Relaxed point defects in In7GaO12 (C2/c)

Each is one defect in a periodic cell, named by the atoms that it adds and removes. Nearby atoms may have rearranged, and its site needn't be the most stable one. Unless it was free, the lattice is the bulk crystal's, which may come from another functional.

One O vacancy (Ga4In28O47, charge +2), loosely relaxed in r2SCAN:
79
Lattice="-7.083 0 7.1203 0 -10.0448 0 7.0878 0 7.123" pbc="T T T"
O 0.349 -8.532 1.554
In 1.513 -2.532 1.588
O -0.311 -1.327 1.733
O 0.019 -4.176 1.843
In -1.795 -2.879 1.827
In 2.109 -7.665 2.159
O -2.062 -6.296 3.276
O 2.037 -1.347 3.287
In 0.292 -10.027 3.352
O 1.602 -6.033 3.48
In 3.521 -5.011 3.545
In -3.513 -0.019 3.546
O -1.571 -9.042 3.569
Ga 3.57 -0.029 3.59
In -0.297 -5.054 3.776
O 2.036 -8.811 3.946
O -2.034 -3.691 3.856
In -2.012 -7.55 5.124
In 5.025 -2.475 5.092
O 3.835 -6.411 5.171
O -3.25 -1.419 5.191
O -3.838 -8.738 5.272
O 3.21 -3.674 5.255
In -5.304 -2.224 5.342
O -0.034 -0.84 5.258
In 1.769 -7.237 5.361
O 0.342 -3.681 5.373
In 1.775 -2.096 5.35
O 3.597 -0.84 5.433
O -0.277 -6.42 5.491
O -3.598 -5.943 5.482
In -1.466 -2.475 5.555
O 1.517 -8.771 6.799
O -1.522 -8.714 6.845
O -5.568 -3.876 6.833
In 3.774 -5.016 6.899
O 5.49 -3.591 6.854
In -3.242 -0.065 6.917
O 5.175 -9.031 7.097
In 0.028 -5.009 7.121
Ga 6.908 -4.828 7.07
O -1.875 -4.006 7.056
In -7.079 -0.014 7.117
Ga 0.01 -0.008 7.126
O 1.929 -6.016 7.171
O -5.143 -1.043 7.175
In 3.266 -10.004 7.339
In -3.718 -4.892 7.274
O 5.578 -6.239 7.44
O -1.497 -1.28 7.449
O 1.529 -1.34 7.4
In 1.478 -7.564 8.646
O -3.558 -9.242 8.843
O -3.377 -6.397 8.774
O 3.499 -4.156 8.822
O 0.298 -3.63 8.772
In -1.771 -7.953 8.881
In 5.301 -7.793 8.904
O -0.371 -6.361 8.864
In -1.719 -2.797 8.91
O 0.043 -9.198 8.986
O -3.783 -3.616 9.032
O 3.87 -1.329 8.957
O 3.259 -8.626 9.063
In 2.037 -2.506 9.133
O 2.02 -6.34 10.334
O -2.002 -1.284 10.364
In 0.291 -4.992 10.488
O 1.624 -0.987 10.644
Ga 3.537 -5.003 10.66
O -1.599 -4.078 10.755
In -0.269 -0.036 10.885
O -2.01 -8.683 10.959
O 2.029 -3.756 11.034
In 1.81 -7.236 12.227
O 0.339 -8.696 12.521
O 0.116 -5.893 12.517
O -0.264 -1.42 12.615
In -1.496 -7.518 12.704

One O vacancy (Ga4In28O47, charge +1, atomic moments summing to 0.6 μB), loosely relaxed in r2SCAN:
79
Lattice="-7.083 0 7.1203 0 -10.0448 0 7.0878 0 7.123" pbc="T T T"
O 0.32 -8.563 1.565
In 1.512 -2.53 1.582
O -0.316 -1.33 1.731
O 0.021 -4.17 1.847
In -1.793 -2.883 1.825
In 0.294 -10.017 3.346
O -2.054 -6.297 3.263
O 2.034 -1.344 3.286
O 1.605 -6.024 3.48
In 3.532 -5.016 3.55
In -3.52 -0.016 3.549
O -1.579 -9.046 3.577
In -0.293 -5.056 3.772
O 2.034 -8.784 3.9
O -2.031 -3.69 3.853
In -2.016 -7.545 5.122
In 5.027 -2.474 5.096
O 3.833 -6.414 5.181
O -3.252 -1.42 5.19
O -3.837 -8.737 5.269
In 1.772 -7.239 5.346
O 3.212 -3.673 5.264
In -5.302 -2.231 5.345
In 1.773 -2.099 5.343
O -0.035 -0.842 5.253
O 0.338 -3.681 5.381
O 3.591 -0.837 5.424
O -0.274 -6.422 5.488
O -3.56 -5.923 5.468
In -1.475 -2.483 5.56
O 1.519 -8.771 6.792
O -1.514 -8.713 6.843
O -5.568 -3.86 6.828
In 3.78 -5.025 6.904
O 5.499 -3.602 6.856
In -3.247 -0.054 6.915
O 5.163 -9.036 7.086
In 0.016 -5.017 7.121
Ga 6.927 -4.851 7.082
O -1.893 -4.014 7.063
In -7.079 -0.01 7.115
Ga 0.009 -0.005 7.12
O 1.928 -6.017 7.17
O -5.144 -1.038 7.173
In 3.262 -10.006 7.332
In -3.742 -4.936 7.302
O 5.571 -6.247 7.443
O -1.498 -1.279 7.446
O 1.527 -1.343 7.396
In 1.488 -7.561 8.656
O -3.556 -9.235 8.836
O -3.306 -6.382 8.841
O 3.496 -4.161 8.824
O 0.293 -3.631 8.768
In -1.765 -7.952 8.887
In 5.305 -7.801 8.901
O -0.35 -6.364 8.863
In -1.73 -2.798 8.908
O 0.05 -9.201 8.982
O -3.789 -3.612 9.04
O 3.866 -1.332 8.955
O 3.261 -8.633 9.058
In 2.034 -2.511 9.131
In -4.995 -7.622 9.191
O 2.02 -6.361 10.37
O -2.004 -1.279 10.362
In 0.291 -4.999 10.491
O 1.621 -0.995 10.643
Ga 3.539 -5.012 10.664
Ga -3.52 -0.015 10.696
O -1.594 -4.064 10.756
In -0.268 -0.032 10.887
O -2.009 -8.687 10.96
O 2.028 -3.759 11.027
In 1.813 -7.205 12.325
O 0.337 -8.698 12.517
O 0.085 -5.88 12.502
O -0.265 -1.419 12.615
In -1.493 -7.517 12.701

One Ga vacancy (Ga3In28O48, charge -3), relaxed in r2SCAN:
79
Lattice="-7.083 0 7.1203 0 -10.0448 0 7.0878 0 7.123" pbc="T T T"
O 0.264 -8.611 1.646
O -0.33 -1.27 1.706
In -1.73 -2.921 1.809
O 0.104 -3.894 2.168
O -1.977 -6.291 3.232
In 0.284 -10.014 3.322
O 2.032 -1.319 3.256
O 1.592 -6.042 3.49
O -1.606 -9.054 3.617
Ga -3.54 -5.023 3.56
In 3.545 -5.023 3.561
In -3.54 0 3.56
In -0.278 -5.038 3.794
O 2.025 -8.776 3.887
O -2.083 -3.677 3.898
In -2.053 -7.494 5.098
O 3.789 -6.426 5.142
In 5.019 -2.48 5.115
O -3.856 -8.693 5.237
O 3.141 -3.687 5.202
O -3.24 -1.366 5.196
In 1.79 -7.225 5.328
In -5.294 -2.209 5.346
In 1.753 -2.107 5.3
O -0.045 -0.842 5.253
O -3.467 -5.855 5.369
O 3.543 -0.837 5.403
O -0.273 -6.432 5.496
O 0.302 -3.661 5.452
In 5.564 -7.517 5.611
In -1.53 -2.515 5.594
O 1.522 -8.773 6.789
O -1.513 -8.689 6.842
O -5.254 -3.6 6.822
In -3.259 -10.028 6.898
In 3.855 -5.013 6.913
O 5.223 -3.402 6.924
O 5.148 -9.164 7.069
O 1.934 -5.991 7.145
In 0.004 -5.023 7.122
O -1.926 -4.055 7.098
In -7.081 -0.001 7.12
Ga 0.004 -0.001 7.122
O -5.139 -0.883 7.175
O -5.214 -6.644 7.319
In -3.847 -5.034 7.331
In 3.267 -0.019 7.345
O 5.262 -6.447 7.421
O 1.521 -1.357 7.401
O -1.514 -1.273 7.454
In 1.537 -7.531 8.649
In -5.556 -2.529 8.632
O 0.281 -3.615 8.747
O -3.535 -9.21 8.84
O -0.294 -6.385 8.791
In -1.746 -7.939 8.943
In 5.302 -7.838 8.897
O 3.475 -4.192 8.874
In -1.782 -2.821 8.916
O 0.053 -9.204 8.991
O 3.247 -8.68 9.047
O -3.133 -6.36 9.041
O 3.864 -1.353 9.007
In -5.011 -7.566 9.128
O -3.781 -3.62 9.101
In 2.062 -2.553 9.146
O 2.091 -6.37 10.346
In 0.286 -5.009 10.449
O -2.017 -1.271 10.357
O 1.614 -0.992 10.626
Ga -3.537 -0.001 10.682
O -1.584 -4.005 10.754
In -0.276 -0.033 10.922
O -2.024 -8.728 10.987
O 1.986 -3.755 11.011
O -0.096 -6.153 12.075
In 1.739 -7.126 12.435
O 0.338 -8.777 12.537
O -0.256 -1.436 12.597

One Ga vacancy (Ga3In28O48, charge -2, atomic moments summing to 0.9 μB), loosely relaxed in r2SCAN:
79
Lattice="-7.083 0 7.1203 0 -10.0448 0 7.0878 0 7.123" pbc="T T T"
In 1.515 -2.522 1.542
O 0.268 -8.626 1.644
O -0.329 -1.28 1.714
In -1.738 -2.927 1.799
O 0.097 -3.932 2.13
O -1.988 -6.293 3.233
In 0.283 -10.012 3.336
O 2.031 -1.322 3.27
O 1.601 -6.034 3.5
O -1.606 -9.052 3.619
Ga -3.54 -5.023 3.56
In -3.54 -0.001 3.56
In -0.278 -5.034 3.796
O 2.026 -8.773 3.888
O -2.073 -3.675 3.886
In -2.053 -7.499 5.106
In 5.023 -2.482 5.114
O -3.86 -8.697 5.246
O 3.798 -6.428 5.163
O 3.153 -3.682 5.21
O -3.251 -1.379 5.198
In 1.784 -7.228 5.334
In -5.305 -2.214 5.339
In 1.756 -2.104 5.317
O -0.048 -0.845 5.256
O -3.471 -5.857 5.38
O 0.307 -3.663 5.447
O 3.554 -0.834 5.41
O -0.274 -6.431 5.495
In -1.524 -2.512 5.588
O 1.524 -8.774 6.793
O -1.513 -8.692 6.842
O -5.325 -3.629 6.831
In -3.257 -10.037 6.899
In 3.848 -5.003 6.902
O 5.268 -3.433 6.909
O 5.147 -9.117 7.069
In 0.004 -5.023 7.122
O -1.932 -4.053 7.092
In -7.081 -0.001 7.12
Ga 0.004 -0.001 7.122
O 1.94 -5.993 7.151
O -5.139 -0.929 7.175
O -5.257 -6.616 7.334
In -3.841 -5.043 7.341
In 3.265 -0.01 7.344
O 5.33 -6.419 7.412
O 1.52 -1.354 7.401
O -1.516 -1.273 7.451
In 1.532 -7.534 8.655
O 0.282 -3.616 8.748
O -3.546 -9.213 8.834
O -0.299 -6.384 8.797
In -1.749 -7.942 8.926
In 5.313 -7.833 8.905
O 3.479 -4.189 8.863
In -1.776 -2.819 8.91
O 0.056 -9.202 8.987
O 3.259 -8.668 9.045
O -3.145 -6.364 9.033
O 3.869 -1.349 8.997
In -5.015 -7.564 9.13
O -3.79 -3.619 9.08
In 2.061 -2.547 9.137
O 2.081 -6.371 10.357
In 0.286 -5.012 10.447
O -2.018 -1.273 10.356
O 1.614 -0.995 10.625
In -3.537 -5.023 10.682
O -1.593 -4.012 10.743
Ga -3.537 -0.001 10.682
In -0.275 -0.035 10.908
O -2.023 -8.725 10.973
O 1.996 -3.754 11.01
O -0.089 -6.115 12.113
In 1.746 -7.12 12.443
O 0.337 -8.766 12.53
O -0.26 -1.42 12.6
In -1.508 -7.525 12.701

One In vacancy (Ga4In27O48, charge -3), loosely relaxed in r2SCAN:
79
Lattice="-7.083 0 7.1203 0 -10.0448 0 7.0878 0 7.123" pbc="T T T"
In 1.451 -2.465 1.538
O 0.249 -8.509 1.81
In -1.769 -2.921 1.792
O 0.045 -4.245 1.852
O -0.334 -1.522 2.094
O -2.041 -6.327 3.222
In 0.284 -9.998 3.299
O 2.079 -1.326 3.298
O 1.626 -6.005 3.547
O -1.642 -9.073 3.642
In 3.542 -5.022 3.561
Ga 3.542 0 3.561
In -0.29 -5.083 3.75
O 2.057 -8.771 3.93
O -2.029 -3.732 3.858
In -2.044 -7.54 5.1
In 5.06 -2.491 5.122
O -3.216 -1.403 5.135
O 3.861 -6.414 5.185
O -3.86 -8.695 5.306
O 3.218 -3.682 5.29
In 1.783 -2.088 5.318
O -0.016 -0.825 5.263
In 1.811 -7.246 5.355
O -3.496 -5.874 5.423
O 0.332 -3.679 5.391
In -5.345 -2.157 5.39
O 3.591 -0.874 5.432
O -0.28 -6.43 5.495
In -1.48 -2.481 5.532
O 1.495 -8.757 6.82
O -1.522 -8.699 6.848
O -5.588 -3.779 6.792
In 3.858 -5.063 6.912
O 5.547 -3.667 6.864
In -3.271 -0.038 6.911
O 4.952 -8.892 7.036
In 0.001 -5.023 7.121
Ga 7.086 -5.022 7.123
O -1.94 -4.033 7.064
Ga 0.001 0 7.121
O 1.941 -6.012 7.178
O -4.95 -1.155 7.206
In 3.272 -10.008 7.33
In -3.857 -4.981 7.331
O -5.546 -6.377 7.378
O -1.493 -1.289 7.422
O 1.523 -1.347 7.394
O 5.589 -6.266 7.451
In 1.481 -7.564 8.71
O 0.282 -3.615 8.748
O -3.589 -9.171 8.81
O 3.498 -4.171 8.819
In -1.782 -7.958 8.925
In 5.346 -7.888 8.852
O -0.331 -6.366 8.852
In -1.809 -2.8 8.887
O 3.861 -1.349 8.936
O 0.017 -9.221 8.979
O -3.217 -6.363 8.952
O 3.216 -8.642 9.107
In -5.059 -7.555 9.12
O -3.859 -3.631 9.057
In 2.046 -2.505 9.142
O -2.056 -1.274 10.312
O 2.03 -6.313 10.384
In 0.292 -4.962 10.493
O 1.643 -0.972 10.6
Ga 3.545 -5.022 10.683
O -1.624 -4.04 10.695
In 3.544 0 10.683
O -2.078 -8.72 10.944
In -0.283 -0.049 10.943
O 2.042 -3.718 11.02
O 0.335 -8.522 12.146
O -0.044 -5.801 12.391
O -0.248 -1.537 12.432
In 1.771 -7.123 12.451
In -1.451 -7.58 12.705

One In vacancy (Ga4In27O48, charge -2, atomic moments summing to 0.9 μB), loosely relaxed in r2SCAN:
79
Lattice="-7.083 0 7.1203 0 -10.0448 0 7.0878 0 7.123" pbc="T T T"
In 1.45 -2.482 1.548
O 0.253 -8.549 1.775
O 0.041 -4.245 1.849
In -1.771 -2.928 1.796
O -0.332 -1.513 2.076
O -2.036 -6.322 3.225
In 0.283 -10.014 3.317
O 2.078 -1.332 3.299
O 1.622 -6.01 3.534
O -1.632 -9.065 3.637
In 3.542 -5.023 3.561
Ga 3.542 0 3.561
In -0.289 -5.073 3.756
O 2.039 -8.771 3.911
O -2.033 -3.725 3.861
In -2.045 -7.53 5.106
In 5.055 -2.493 5.126
O 3.855 -6.42 5.187
O -3.232 -1.401 5.152
O -3.863 -8.697 5.297
O 3.219 -3.681 5.291
In 1.78 -2.094 5.326
O -0.022 -0.831 5.268
In 1.801 -7.243 5.351
O -3.499 -5.873 5.424
O 0.331 -3.679 5.392
In -5.337 -2.171 5.373
O 3.59 -0.866 5.43
O -0.279 -6.429 5.493
In -1.486 -2.486 5.542
O 1.505 -8.761 6.813
O -1.522 -8.695 6.846
O -5.581 -3.766 6.795
In 3.851 -5.062 6.911
O 5.553 -3.67 6.86
In -3.264 -0.026 6.91
O 4.986 -8.914 7.042
In 0 -5.023 7.122
Ga 7.085 -5.022 7.123
O -1.939 -4.032 7.067
Ga 0.001 0 7.121
O 1.94 -6.012 7.175
O -4.982 -1.134 7.2
In 3.266 -10.019 7.332
In -3.85 -4.983 7.332
O -5.552 -6.374 7.383
O 5.582 -6.279 7.447
O -1.504 -1.284 7.43
O 1.523 -1.349 7.397
In 1.487 -7.558 8.701
O 0.28 -3.616 8.75
O -3.588 -9.179 8.812
O 3.501 -4.172 8.818
In -1.778 -7.951 8.917
In 5.339 -7.874 8.868
O -0.33 -6.366 8.851
In -1.8 -2.802 8.892
O 3.864 -1.347 8.946
O 0.024 -9.214 8.974
O -3.218 -6.365 8.951
O 3.233 -8.644 9.089
In -5.053 -7.553 9.116
O -3.854 -3.626 9.056
In 2.046 -2.515 9.136
O -2.038 -1.274 10.331
O 2.034 -6.321 10.382
In 0.29 -4.972 10.487
O 1.634 -0.979 10.604
Ga 3.544 -5.022 10.683
O -1.62 -4.035 10.707
In 3.545 0.001 10.683
O -2.077 -8.714 10.944
In -0.281 -0.032 10.925
O 2.037 -3.723 11.017
O 0.333 -8.533 12.166
In 1.772 -7.117 12.447
O -0.04 -5.801 12.394
O -0.251 -1.5 12.462
In -1.449 -7.563 12.694

One interstitial O atom (Ga4In28O49, charge -2), loosely relaxed in r2SCAN:
81
Lattice="-7.083 0 7.1203 0 -10.0448 0 7.0878 0 7.123" pbc="T T T"
Ga -0.013 -4.961 0.023
O 0.341 -8.638 1.618
O -0.314 -1.322 1.717
In -1.726 -7.819 1.788
In -1.762 -2.9 1.798
O 0.03 -4.105 1.904
O -2.056 -6.291 3.231
O 2.03 -1.38 3.304
In 0.327 -10.002 3.352
O 1.568 -6.03 3.531
O -1.553 -9.046 3.581
In 3.499 -5.005 3.643
In -0.317 -5.068 3.772
O -2.038 -3.652 3.832
O 2.064 -8.779 3.884
O -3.922 -8.746 4.934
In 5.082 -2.507 5.133
In -2.166 -7.496 5.179
O -3.249 -1.376 5.168
O -0.033 -0.907 5.229
In 1.727 -7.253 5.326
O 3.799 -6.443 5.257
O -3.559 -5.708 5.344
O 3.221 -3.675 5.345
In -5.277 -2.201 5.329
In 1.757 -2.134 5.333
O 0.306 -3.705 5.415
O 3.6 -0.876 5.429
In -5.24 -7.132 5.496
O -0.346 -6.438 5.496
In -1.537 -2.518 5.599
O -1.388 -8.812 6.735
In -3.309 -9.893 6.836
O 1.533 -8.79 6.778
O -5.547 -3.695 6.804
In 3.809 -5.077 6.948
O 5.561 -3.669 6.867
In -7.063 -10.03 7.12
O 5.181 -9.051 7.065
O -3.655 -7.627 7.118
In -0.034 -5.054 7.127
O -1.964 -4.08 7.1
O -5.128 -0.941 7.149
Ga 0 -0.053 7.101
O 1.902 -6.023 7.173
In 3.27 -9.995 7.29
In -3.812 -5.141 7.405
O 1.524 -1.359 7.381
O -1.537 -1.315 7.441
O 5.544 -6.28 7.463
O -5.716 -6.21 7.538
In 1.489 -7.574 8.688
O 0.257 -3.647 8.749
In -5.548 -2.499 8.653
In -1.837 -7.969 8.783
O -0.351 -6.41 8.818
O 3.489 -4.16 8.82
O -3.486 -9.403 8.938
In -1.8 -2.818 8.914
O 3.867 -1.362 8.886
O 0.036 -9.215 8.965
O 3.294 -8.63 8.972
In -4.915 -7.597 9.033
O -3.834 -3.637 9.083
In 2.007 -2.534 9.11
O -3.149 -6.319 9.22
O 1.99 -6.373 10.393
O -1.959 -1.312 10.408
In 0.264 -5.043 10.475
O 1.613 -1.003 10.591
In 3.603 -0.043 10.577
Ga 3.498 -5.011 10.665
Ga -3.487 -0.03 10.721
O -1.604 -4.042 10.771
In -0.247 -10.037 10.899
O -1.971 -8.697 10.985
O 1.98 -3.727 10.972
O -0.017 -5.864 12.409
O 0.359 -8.676 12.558
O -0.25 -1.391 12.621
In -1.475 -7.496 12.685

One interstitial O atom (Ga4In28O49, charge -1, atomic moments summing to 0.9 μB), loosely relaxed in r2SCAN:
81
Lattice="-7.083 0 7.1203 0 -10.0448 0 7.0878 0 7.123" pbc="T T T"
In 1.518 -2.499 1.545
O 0.308 -8.643 1.627
O -0.321 -1.323 1.724
In -1.748 -7.817 1.79
In -1.769 -2.901 1.793
O 0.03 -4.117 1.892
O -2.041 -6.289 3.235
O 2.029 -1.373 3.302
In 0.308 -10.012 3.36
O 1.583 -6.036 3.51
O -1.577 -9.044 3.606
In 3.51 -5.03 3.59
Ga 3.582 -0.03 3.601
In -0.301 -5.06 3.767
O -2.031 -3.655 3.831
O 2.046 -8.784 3.89
O -3.893 -8.718 5.097
In 5.072 -2.515 5.118
In -2.103 -7.49 5.162
O 3.806 -6.436 5.214
O -3.245 -1.381 5.183
O -0.03 -0.9 5.24
In 1.747 -7.254 5.33
O -3.548 -5.736 5.347
O 3.221 -3.687 5.304
In -5.289 -2.194 5.335
In 1.769 -2.134 5.335
In -5.293 -7.088 5.435
O 0.318 -3.704 5.408
O 3.601 -0.875 5.432
O -0.312 -6.431 5.494
In -1.518 -2.52 5.586
O -1.398 -8.801 6.771
O 1.544 -8.788 6.79
O -5.567 -3.693 6.799
In -3.255 -10.001 6.896
In 3.808 -5.062 6.926
O 5.554 -3.666 6.86
In -7.074 -10.034 7.122
O 5.167 -9.047 7.073
O -3.668 -7.663 7.064
In -0.018 -5.045 7.126
Ga 7.062 -4.968 7.147
O -1.954 -4.07 7.087
Ga 0.02 -0.047 7.105
O 1.917 -6.026 7.172
O -5.132 -0.948 7.162
In 3.273 -10.009 7.313
In -3.846 -5.047 7.351
O 1.531 -1.361 7.388
O -1.52 -1.316 7.447
O 5.538 -6.28 7.457
O -5.696 -6.231 7.496
In 1.497 -7.57 8.684
O 0.267 -3.64 8.75
In -1.788 -7.992 8.834
O -0.346 -6.404 8.825
O 3.489 -4.161 8.817
O -3.506 -9.356 8.932
In -1.79 -2.824 8.91
O 3.868 -1.352 8.924
O 0.054 -9.224 8.978
O 3.284 -8.641 9.025
In -4.984 -7.596 9.066
O -3.194 -6.367 9.056
O -3.836 -3.638 9.066
In 2.018 -2.525 9.123
O 1.994 -6.37 10.396
O -1.97 -1.309 10.395
In 0.27 -5.026 10.467
O 1.629 -0.979 10.62
In 3.596 -0.027 10.627
Ga 3.515 -5.004 10.662
O -1.619 -4.061 10.74
In -0.254 -0.003 10.908
O -1.977 -8.7 10.986
O 1.99 -3.723 10.982
O -0.044 -5.848 12.397
O 0.355 -8.672 12.555
O -0.261 -1.393 12.62
In -1.486 -7.499 12.692

One interstitial Ga atom (Ga5In28O48, charge +3), loosely relaxed in r2SCAN:
81
Lattice="-7.083 0 7.1203 0 -10.0448 0 7.0878 0 7.123" pbc="T T T"
In 1.51 -2.523 1.546
O 0.382 -8.73 1.592
In -1.538 -7.961 1.74
O -0.33 -1.363 1.713
O 0.013 -4.19 1.848
O -2.181 -6.28 3.18
O 2.029 -1.36 3.276
In 0.321 -0.017 3.347
O 1.609 -6.032 3.505
In -3.522 -10.02 3.551
O -1.576 -9.038 3.573
In -0.222 -5.02 3.777
O 2.028 -8.787 3.885
O -1.967 -3.639 3.868
Ga -3.482 -4.738 3.979
In -2.023 -7.536 5.117
O 3.809 -6.422 5.142
O -3.86 -8.675 5.242
O 3.215 -3.642 5.168
O -3.238 -1.398 5.161
O -0.045 -0.866 5.245
In 1.803 -7.272 5.329
In -5.297 -2.169 5.347
In 1.776 -2.092 5.327
In -5.339 -7.156 5.383
O 0.359 -3.701 5.436
O 3.595 -0.85 5.411
O -0.248 -6.42 5.482
O -3.513 -5.871 5.479
In -1.472 -2.482 5.615
In 3.866 -4.921 6.671
O 1.486 -8.796 6.779
O -1.523 -8.709 6.821
O -5.56 -3.743 6.779
O 5.581 -3.667 6.805
In -3.26 -0.036 6.895
O 5.183 -9.107 7.073
Ga -7.065 -4.992 7.112
In 0 -5.034 7.141
O -1.932 -4.054 7.067
Ga -0.037 -0.056 7.074
O -5.132 -1 7.162
In 3.267 -10.002 7.291
O -5.614 -6.367 7.413
O 2.143 -6.092 7.395
In -3.849 -4.98 7.377
O -1.529 -1.291 7.438
O 1.528 -1.339 7.383
O 5.353 -6.316 7.542
In 1.252 -7.758 8.645
O -3.598 -9.218 8.807
O -0.359 -6.406 8.83
O 3.539 -4.274 8.807
O 0.315 -3.655 8.759
In -1.841 -7.974 8.893
O -3.232 -6.377 8.925
In 5.322 -2.911 8.87
In -1.768 -2.814 8.892
O 3.853 -1.323 8.942
O -0.065 -9.32 8.951
O 3.298 -8.34 8.989
Ga 3.427 -6.238 9.004
O -3.82 -3.609 9.043
In -5.023 -7.562 9.131
In 2.011 -2.479 9.121
O 2.022 -6.361 10.334
O -2.026 -1.281 10.336
In 0.267 -5.011 10.473
In -3.537 -5.035 10.612
O 1.634 -0.932 10.61
O -1.599 -4.053 10.713
Ga -3.544 -0.016 10.666
In -0.305 -0.043 10.903
O -2.034 -8.708 10.954
O 2.038 -3.71 11.022
In -2.024 -2.468 12.172
O -0.065 -5.894 12.404
O 0.311 -8.708 12.508
O -0.252 -1.428 12.575
In -1.538 -7.553 12.684
In 0.027 -0.06 14.201

One interstitial Ga atom (Ga5In28O48, charge +1), loosely relaxed in r2SCAN:
81
Lattice="-7.083 0 7.1203 0 -10.0448 0 7.0878 0 7.123" pbc="T T T"
In 1.506 -2.526 1.548
O 0.383 -8.724 1.589
In -1.536 -7.915 1.728
O -0.328 -1.351 1.714
O 0.021 -4.181 1.848
O -2.176 -6.262 3.177
O 2.026 -1.357 3.277
In 0.314 -0.005 3.347
O 1.617 -6.03 3.502
O -1.574 -9.024 3.563
In -0.221 -5.024 3.77
O 2.031 -8.785 3.888
O -1.959 -3.615 3.858
Ga -3.464 -4.716 3.99
In -2.014 -7.539 5.112
O -3.853 -8.679 5.249
O 3.814 -6.425 5.153
O 3.214 -3.651 5.187
O -3.247 -1.397 5.157
O -0.051 -0.862 5.242
In 1.801 -7.267 5.338
In -5.304 -2.178 5.346
In 1.774 -2.097 5.329
In -5.332 -7.16 5.38
O 0.356 -3.696 5.424
O 3.59 -0.844 5.412
O -0.246 -6.42 5.476
O -3.5 -5.869 5.475
In -1.475 -2.478 5.609
In 3.88 -4.941 6.7
O 1.471 -8.803 6.782
O -1.524 -8.713 6.823
O -5.562 -3.749 6.781
O 5.581 -3.654 6.807
In -3.267 -0.034 6.89
O 5.179 -9.085 7.071
Ga -7.066 -5.013 7.11
In 0.009 -5.038 7.134
O -1.93 -4.051 7.063
Ga -0.042 -0.061 7.07
O -5.135 -1.005 7.164
In 3.265 -9.995 7.297
O -5.588 -6.372 7.408
O 2.116 -6.093 7.389
In -3.842 -4.982 7.375
O -1.539 -1.294 7.436
O 1.516 -1.343 7.377
O 5.503 -6.292 7.474
In 1.235 -7.783 8.657
O -3.601 -9.222 8.809
O -0.37 -6.411 8.832
O 3.533 -4.27 8.815
O 0.307 -3.655 8.76
O -0.086 -9.345 8.947
In -1.845 -7.975 8.893
O -3.227 -6.373 8.933
In 5.324 -2.9 8.861
In -1.768 -2.816 8.894
O 3.851 -1.323 8.93
O 3.288 -8.365 9.001
O -3.818 -3.607 9.045
In -5.023 -7.558 9.131
Ga 3.366 -6.241 9.052
In 2.016 -2.488 9.112
O -2.034 -1.283 10.34
O 1.984 -6.397 10.357
In 0.258 -5.013 10.469
In -3.537 -5.032 10.625
O 1.624 -0.952 10.608
In 3.56 -10.016 10.661
O -1.605 -4.045 10.719
Ga -3.547 -0.015 10.67
In -0.305 -0.051 10.905
O -2.035 -8.712 10.954
O 2.036 -3.721 11.023
In -2.033 -2.469 12.185
O -0.04 -5.891 12.382
O 0.321 -8.719 12.505
O -0.259 -1.427 12.585
In -1.515 -7.543 12.671
In 0.021 -0.054 14.206

One interstitial Ga atom (Ga5In28O48, charge +2, atomic moments summing to 0.7 μB), loosely relaxed in r2SCAN:
81
Lattice="-7.083 0 7.1203 0 -10.0448 0 7.0878 0 7.123" pbc="T T T"
In 1.508 -2.524 1.547
O 0.386 -8.73 1.59
In -1.536 -7.945 1.737
O -0.328 -1.357 1.713
O 0.016 -4.187 1.847
O -2.186 -6.266 3.183
O 2.028 -1.358 3.276
In 0.319 -0.011 3.348
In -3.525 -10.018 3.545
O 1.613 -6.03 3.504
O -1.573 -9.03 3.573
In -0.22 -5.021 3.775
O 2.029 -8.785 3.888
O -1.96 -3.625 3.862
Ga -3.465 -4.732 3.982
In -2.02 -7.536 5.118
O 3.812 -6.421 5.144
O -3.858 -8.677 5.247
O 3.213 -3.641 5.169
O -3.243 -1.398 5.158
O -0.048 -0.863 5.244
In 1.801 -7.269 5.336
In -5.3 -2.178 5.344
In 1.774 -2.091 5.328
In -5.338 -7.157 5.379
O 0.359 -3.698 5.432
O 3.592 -0.845 5.412
O -0.249 -6.42 5.479
O -3.509 -5.871 5.479
In -1.473 -2.479 5.612
In 3.867 -4.924 6.679
O 1.478 -8.798 6.783
O -1.524 -8.711 6.824
O -5.563 -3.746 6.78
O 5.581 -3.661 6.804
In -3.263 -0.036 6.892
O 5.184 -9.099 7.071
Ga -7.068 -5 7.112
In 0.005 -5.037 7.139
O -1.931 -4.053 7.064
Ga -0.039 -0.058 7.074
O -5.132 -1.004 7.162
In 3.266 -9.997 7.295
O -5.606 -6.37 7.411
O 2.131 -6.092 7.389
In -3.847 -4.981 7.375
O -1.534 -1.293 7.438
O 1.523 -1.341 7.381
O 5.404 -6.304 7.523
In 1.247 -7.769 8.657
O -3.6 -9.22 8.808
O -0.366 -6.408 8.832
O 3.537 -4.272 8.808
O 0.312 -3.655 8.761
In -1.843 -7.974 8.894
O -3.23 -6.375 8.926
In 5.323 -2.906 8.865
In -1.766 -2.815 8.893
O 3.853 -1.324 8.937
O -0.075 -9.332 8.951
O 3.299 -8.357 8.993
Ga 3.409 -6.238 9.017
O -3.818 -3.606 9.042
In -5.023 -7.56 9.131
In 2.015 -2.487 9.117
O 2.005 -6.384 10.337
O -2.03 -1.281 10.337
In 0.265 -5.014 10.473
In -3.535 -5.033 10.615
O 1.629 -0.945 10.609
O -1.6 -4.049 10.716
Ga -3.545 -0.014 10.668
In -0.305 -0.048 10.905
O -2.035 -8.709 10.955
O 2.041 -3.722 11.022
In -2.027 -2.467 12.177
O -0.06 -5.893 12.399
O 0.315 -8.713 12.505
O -0.254 -1.429 12.579
In -1.531 -7.549 12.681
In 0.026 -0.058 14.202
